Relaxed surfaces of SiCo3Fe2 (P-3m1)

Miller indices refer to the conventional cell with roughly a = 4.0 Å, c = 4.9 Å. A slab's termination, or an adsorbate's site, needn't be the most stable one. Unless it was free, the lattice is the bulk crystal's, which may come from another functional.

A (21-30) slab (24 Co, 16 Fe and 8 Si atoms, net moment 84.1 μB), relaxed in r2SCAN with the first 20 atoms held:
48
Lattice="4.888 0 0 0 10.525 0 0 0 24.123" pbc="T T F"
Fe 1.607 3.007 10.108
Co 4.074 3.007 10.108
Si 0 0.752 10.542
Co 2.444 0.752 10.542
Co 0.814 9.021 10.976
Fe 3.281 9.021 10.976
Fe 1.607 6.766 11.41
Co 4.074 6.766 11.41
Si 0 4.511 11.844
Co 2.444 4.511 11.844
Co 0.814 2.255 12.279
Fe 3.281 2.255 12.279
Fe 1.607 0 12.713
Co 4.074 0 12.713
Si 0 8.27 13.147
Co 2.444 8.27 13.147
Co 0.814 6.014 13.581
Fe 3.281 6.014 13.581
Fe 1.607 3.759 14.015
Co 4.074 3.759 14.015
Fe 3.184 8.246 7.158
Co 0.79 8.185 7.252
Fe 1.58 5.992 7.52
Co 4.028 6.018 7.612
Si 4.872 3.756 7.945
Co 2.437 3.75 8.011
Fe 3.286 1.486 8.363
Co 0.835 1.542 8.461
Fe 1.643 9.824 8.715
Co 4.087 9.761 8.82
Co 2.43 7.506 9.269
Si 4.867 7.504 9.285
Fe 3.262 5.241 9.675
Co 0.805 5.26 9.708
Si 0.014 1.51 14.443
Co 2.456 1.508 14.438
Co 0.847 9.788 14.818
Fe 3.288 9.75 14.87
Co 4.051 7.501 15.317
Fe 1.562 7.484 15.421
Si 0.007 5.255 15.742
Co 2.441 5.259 15.666
Co 0.824 3.007 16.085
Fe 3.292 3.016 16.204
Co 4.085 0.754 16.484
Fe 1.634 0.768 16.611
Si 0.061 9.105 16.913
Co 2.503 9.058 16.951

A (31-40) slab (33 Co, 22 Fe and 11 Si atoms, net moment 115.2 μB), relaxed in r2SCAN:
66
Lattice="4.888 0 0 0 14.3431 0 0 0 24.332" pbc="T T F"
Fe 3.174 12.118 7.171
Co 0.78 12.068 7.272
Co 2.383 3.829 7.487
Si 4.822 3.779 7.532
Fe 1.583 9.906 7.728
Co 4.046 9.956 7.835
Fe 3.264 1.629 8.028
Co 0.821 1.67 8.16
Co 2.47 7.728 8.426
Si 0.009 7.751 8.355
Fe 1.646 13.824 8.583
Co 4.087 13.779 8.687
Fe 3.34 5.536 8.865
Co 0.851 5.529 8.96
Co 2.426 11.568 9.344
Si 4.866 11.577 9.366
Fe 1.603 3.33 9.63
Co 4.044 3.296 9.687
Co 0.815 9.383 9.981
Fe 3.271 9.363 9.954
Si 0.015 1.094 10.256
Co 2.46 1.112 10.264
Fe 1.628 7.162 10.54
Co 4.094 7.168 10.58
Co 0.815 13.237 10.908
Fe 3.273 13.243 10.893
Si 0.024 4.971 11.18
Co 2.467 4.973 11.197
Fe 1.598 11.035 11.558
Co 4.06 11.042 11.556
Co 0.809 2.759 11.86
Fe 3.27 2.758 11.868
Si 0 8.827 12.166
Co 2.444 8.827 12.166
Fe 1.618 0.552 12.464
Co 4.079 0.551 12.472
Co 0.828 6.611 12.776
Fe 3.29 6.618 12.774
Co 2.421 12.68 13.135
Si 4.864 12.682 13.152
Fe 1.615 4.41 13.439
Co 4.073 4.416 13.424
Co 0.794 10.485 13.752
Fe 3.26 10.491 13.792
Co 2.428 2.198 14.068
Si 4.873 2.216 14.076
Fe 1.617 8.29 14.378
Co 4.073 8.27 14.351
Co 0.844 0.014 14.645
Fe 3.285 14.323 14.702
Si 0.022 6.077 14.966
Co 2.462 6.085 14.988
Co 4.037 12.124 15.372
Fe 1.548 12.117 15.467
Co 0.801 3.874 15.645
Fe 3.242 3.829 15.749
Co 2.418 9.925 15.906
Si 4.879 9.902 15.977
Co 4.067 1.64 16.172
Fe 1.624 1.681 16.304
Co 0.842 7.697 16.497
Fe 3.305 7.747 16.604
Co 2.505 13.825 16.845
Si 0.066 13.874 16.8
Co 4.108 5.585 17.06
Fe 1.713 5.535 17.161

A (21-30) slab (24 Co, 16 Fe and 8 Si atoms, net moment 85 μB), relaxed in r2SCAN:
48
Lattice="4.888 0 0 0 10.525 0 0 0 24.123" pbc="T T F"
Fe 1.492 9.73 7.176
Co 3.963 9.661 7.257
Si 4.885 7.475 7.529
Co 2.436 7.55 7.615
Fe 3.285 5.272 7.924
Co 0.848 5.292 8.036
Fe 1.638 3.011 8.319
Co 4.078 3.04 8.445
Si 0.015 0.8 8.722
Co 2.467 0.732 8.791
Co 0.791 9.022 9.302
Fe 3.254 8.998 9.312
Fe 1.6 6.769 9.696
Co 4.062 6.759 9.729
Si 0.012 4.516 10.098
Co 2.454 4.51 10.101
Co 0.847 2.26 10.516
Fe 3.303 2.253 10.506
Fe 1.618 0.011 10.967
Co 4.091 0.008 10.981
Si 4.865 8.261 11.449
Co 2.421 8.266 11.454
Co 0.806 6.009 11.867
Fe 3.267 6.015 11.867
Fe 1.621 3.758 12.256
Co 4.081 3.764 12.256
Si 0.023 1.513 12.674
Co 2.467 1.507 12.669
Co 0.797 9.765 13.142
Fe 3.27 9.762 13.156
Fe 1.585 7.52 13.617
Co 4.041 7.514 13.607
Co 2.434 5.263 14.022
Si 4.876 5.257 14.025
Co 0.826 3.014 14.394
Fe 3.288 3.004 14.427
Fe 1.634 0.775 14.811
Co 4.097 0.751 14.821
Co 2.421 9.041 15.332
Si 4.872 8.973 15.401
Co 0.81 6.734 15.678
Fe 3.25 6.762 15.804
Co 4.039 4.481 16.087
Fe 1.603 4.501 16.199
Co 2.452 2.223 16.508
Si 0.003 2.298 16.594
Fe 3.396 0.044 16.947
Co 0.925 0.112 16.866

A (22-41) slab (33 Co, 22 Fe and 11 Si atoms, net moment 116.5 μB), relaxed in r2SCAN with the first 26 atoms held:
66
Lattice="6.8902 0 0 3.4451 9.9762 0 0 0 24.7019" pbc="T T F"
Co 9.187 9.584 10.318
Fe 1.148 0.385 10.476
Co 3.445 1.205 10.643
Fe 5.742 2.025 10.81
Co 1.148 2.803 10.968
Si 3.445 3.6 11.13
Co 5.742 4.398 11.293
Fe 8.039 5.175 11.451
Co 3.445 5.995 11.618
Fe 5.742 6.815 11.785
Co 8.039 7.593 11.943
Si 3.445 8.39 12.105
Co 5.742 9.187 12.267
Fe 8.039 9.965 12.425
Co 6.89 0.809 12.592
Fe 2.297 1.629 12.759
Co 4.593 2.406 12.917
Si 6.89 3.204 13.08
Co 2.297 4.001 13.242
Fe 4.593 4.778 13.4
Co 6.89 5.598 13.567
Fe 2.297 6.419 13.734
Co 4.593 7.196 13.892
Si 6.89 7.993 14.054
Co 9.187 8.791 14.216
Fe 4.593 9.568 14.374
Co 8.05 3.666 7.202
Si 3.377 4.462 7.382
Co 5.714 5.12 7.513
Fe 8.028 5.986 7.585
Co 3.435 6.801 7.814
Fe 5.747 7.592 7.881
Co 8.043 8.357 8.143
Si 3.438 9.182 8.221
Fe 4.585 0.773 8.512
Co 5.735 9.971 8.466
Co 6.93 1.589 8.731
Fe 2.332 2.392 8.799
Co 4.582 3.2 9.048
Si 6.866 3.945 9.174
Co 2.273 4.81 9.42
Fe 4.583 5.576 9.505
Co 6.879 6.388 9.68
Fe 9.189 7.213 9.841
Co 4.595 7.98 10.02
Si 6.887 8.784 10.149
Co 3.459 0.413 14.539
Fe 5.762 1.226 14.708
Co 1.167 2.005 14.833
Si 3.457 2.8 15.019
Co 5.754 3.61 15.153
Fe 8.031 4.391 15.318
Co 3.459 5.206 15.494
Fe 5.722 6.051 15.804
Co 8.051 6.795 15.835
Si 3.462 7.63 16.021
Co 5.736 8.442 16.066
Co 0.028 0.046 16.417
Fe 8.034 9.168 16.352
Fe 2.329 0.844 16.674
Co 4.628 1.611 16.713
Si 6.926 2.369 16.956
Co 2.326 3.272 17.031
Fe 4.633 3.964 17.237
Co 6.966 4.703 17.321
Fe 2.37 5.61 17.503

A (02-23) slab (27 Co, 18 Fe and 9 Si atoms, net moment 95.5 μB), relaxed in r2SCAN with the first 20 atoms held:
54
Lattice="3.9781 0 0 -1.989 14.2263 0 0 0 24.6122" pbc="T T F"
Fe 0 11.137 10.44
Co 1.989 12.547 10.621
Fe 0 13.956 10.802
Co 0 1.109 11.015
Si 1.989 2.503 11.213
Co 0 3.896 11.411
Fe 1.989 5.276 11.624
Co 0 6.685 11.805
Fe 1.989 8.095 11.986
Co 0 9.474 12.199
Si 1.989 10.867 12.397
Co 0 12.261 12.595
Fe 1.989 13.64 12.807
Co 1.989 0.823 12.988
Fe 0 2.233 13.169
Co 1.989 3.612 13.382
Si 0 5.006 13.58
Co 1.989 6.399 13.778
Fe 0 7.778 13.991
Co 1.989 9.188 14.172
Co 0 1.715 7.192
Fe 1.989 3.206 7.313
Co 0 4.549 7.561
Si 1.989 5.922 7.677
Co 0 7.227 7.967
Fe 1.989 8.633 8.067
Co 0 10.007 8.371
Fe 1.989 11.408 8.413
Co 0 12.85 8.709
Si 1.989 14.212 8.88
Co 1.989 1.398 9.015
Fe 0 2.782 9.227
Co 1.989 4.191 9.47
Fe 0 5.602 9.653
Co 1.989 6.982 9.866
Si 0 8.353 10.038
Co 1.989 9.757 10.24
Fe 0 10.581 14.388
Co 1.989 11.969 14.565
Si 0 13.37 14.759
Co 0 0.524 14.92
Fe 1.989 1.918 15.124
Co 0 3.326 15.323
Fe 1.989 4.785 15.68
Co 0 6.105 15.727
Si 1.989 7.475 15.941
Co 0 8.855 16.078
Fe 1.989 10.278 16.379
Co 0 11.714 16.448
Fe 1.989 13.108 16.727
Co 1.989 0.283 16.815
Si 0 1.573 17.107
Co 1.989 2.924 17.201
Fe 0 4.284 17.449

A (21-31) slab (27 Co, 18 Fe and 9 Si atoms, net moment 96.2 μB), relaxed in r2SCAN with the first 24 atoms held:
54
Lattice="6.3022 0 0 0.0245 8.4479 0 0 0 24.8411" pbc="T T F"
Si 5.047 0.004 10.216
Fe 5.037 2.807 10.21
Fe 5.08 5.648 10.222
Co 0.64 1.412 10.845
Co 0.649 4.229 10.845
Co 0.656 7.044 10.845
Fe 2.545 0.018 11.48
Si 2.536 2.821 11.474
Fe 2.526 5.624 11.468
Co 4.422 1.413 12.103
Co 4.431 4.229 12.103
Co 4.44 7.046 12.103
Fe 0.034 2.835 12.738
Si 0.025 5.638 12.732
Fe 6.317 8.441 12.727
Co 1.904 1.415 13.362
Co 1.911 4.23 13.361
Co 1.92 7.047 13.361
Si 3.791 0.007 13.991
Fe 3.782 2.81 13.985
Fe 3.825 5.652 13.996
Co 5.687 1.416 14.62
Co 5.696 4.232 14.62
Co 5.702 7.047 14.619
Co 1.926 1.468 7.182
Co 1.943 4.188 7.228
Co 1.899 7.025 7.212
Fe 3.76 5.633 7.738
Fe 3.775 8.444 7.734
Si 3.78 2.821 7.777
Co 5.66 1.435 8.363
Co 5.689 4.199 8.368
Co 5.667 7.049 8.398
Fe 1.207 0.004 8.902
Si 1.233 5.625 8.944
Fe 1.279 2.817 8.953
Co 3.16 1.4 9.639
Co 3.165 4.236 9.642
Co 3.169 7.044 9.615
Fe 1.28 0.01 15.238
Si 1.287 2.824 15.227
Fe 1.282 5.635 15.227
Co 3.192 1.426 15.85
Co 3.201 4.239 15.902
Co 3.21 7.037 15.855
Si 5.122 5.625 16.523
Fe 5.008 0.008 16.624
Fe 5.099 2.869 16.561
Co 0.654 1.416 17.01
Co 0.761 4.238 17.039
Co 0.698 7.03 17.041
Si 2.44 0.022 17.621
Fe 2.503 2.757 17.693
Fe 2.567 5.678 17.711

A (11-23) slab (27 Co, 18 Fe and 9 Si atoms, net moment 96.5 μB), relaxed in r2SCAN with the first 24 atoms held:
54
Lattice="6.8902 0 0 3.4451 7.7135 0 0 0 24.8717" pbc="T T F"
Fe 5.742 0.54 10.239
Si 6.89 3.097 10.222
Fe 8.039 5.654 10.204
Co 1.148 1.043 10.853
Co 2.297 3.613 10.851
Co 3.445 6.185 10.852
Si 3.445 1.559 11.482
Fe 4.593 4.116 11.465
Fe 5.742 6.715 11.5
Co 5.742 2.074 12.112
Co 6.89 4.646 12.112
Co 8.039 7.218 12.113
Si 6.89 0.02 12.743
Fe 8.039 2.577 12.725
Fe 9.187 5.177 12.76
Co 2.297 0.536 13.372
Co 3.445 3.107 13.373
Co 4.593 5.679 13.374
Fe 4.593 1.038 13.986
Fe 5.742 3.638 14.02
Si 6.89 6.195 14.003
Co 6.89 1.569 14.633
Co 8.039 4.141 14.634
Co 9.187 6.711 14.633
Co 2.288 0.466 7.183
Co 3.465 3.114 7.217
Co 4.652 5.669 7.21
Fe 4.567 1.04 7.713
Fe 5.717 3.616 7.758
Si 6.876 6.185 7.789
Co 6.875 1.557 8.382
Co 8.042 4.145 8.387
Co 9.17 6.66 8.364
Fe 2.26 2.083 8.915
Fe 4.565 7.204 8.932
Si 3.429 4.656 8.955
Co 3.445 0.02 9.637
Co 4.593 2.582 9.618
Co 5.739 5.146 9.643
Fe 2.307 2.095 15.247
Si 3.449 4.648 15.237
Fe 4.579 7.218 15.256
Co 3.457 0.012 15.865
Co 4.62 2.6 15.865
Co 5.766 5.164 15.927
Si 6.926 3.118 16.521
Fe 8.07 5.671 16.552
Fe 5.708 0.56 16.672
Co 2.346 3.608 17.049
Co 1.172 1.081 17.056
Co 3.501 6.165 17.062
Si 3.382 1.595 17.657
Fe 4.577 4.105 17.71
Fe 5.73 6.806 17.726

A (12-32) slab (27 Co, 18 Fe and 9 Si atoms, net moment 96.3 μB), relaxed in r2SCAN:
54
Lattice="6.3022 0 0 1.2801 9.2495 0 0 0 23.3546" pbc="T T F"
Fe 2.617 3.07 7.139
Co 4.497 1.456 7.222
Fe 5.074 6.098 7.171
Co 3.172 7.729 7.214
Si 1.33 9.209 7.222
Co 0.656 4.594 7.259
Fe 1.261 6.71 8.134
Fe 2.497 0.535 8.159
Co 0.658 2.071 8.237
Si 5.043 3.58 8.177
Co 3.147 5.151 8.23
Co 5.656 8.215 8.227
Fe 5.064 1.03 9.392
Co 3.161 2.578 9.381
Fe 1.25 4.107 9.409
Co 5.665 5.645 9.393
Si 3.773 7.205 9.39
Co 1.918 8.737 9.448
Co 3.137 0.004 10.528
Si 1.251 1.549 10.515
Co 5.664 3.084 10.537
Fe 3.796 4.633 10.519
Co 1.888 6.17 10.528
Fe 6.292 7.697 10.518
Co 5.662 0.508 11.677
Fe 3.752 2.038 11.672
Co 1.89 3.585 11.691
Si 6.302 5.133 11.677
Co 4.413 6.68 11.663
Fe 2.551 8.227 11.683
Co 1.885 1.011 12.827
Fe 6.313 2.568 12.836
Co 4.414 4.095 12.827
Fe 2.506 5.633 12.835
Co 6.94 7.181 12.818
Si 5.051 8.717 12.84
Co 4.384 1.528 13.907
Fe 5.052 6.158 13.946
Si 2.529 3.06 13.965
Co 6.94 4.62 13.961
Co 3.141 7.687 13.974
Fe 7.54 9.236 13.963
Co 0.646 2.05 15.128
Co 3.155 5.115 15.125
Co 5.644 8.194 15.118
Fe 2.525 0.481 15.195
Fe 5.041 3.555 15.22
Si 1.259 6.685 15.178
Si 4.972 1.057 16.133
Co 3.131 2.537 16.141
Co 5.646 5.672 16.096
Co 1.805 8.809 16.132
Fe 1.228 4.167 16.184
Fe 3.685 7.196 16.216
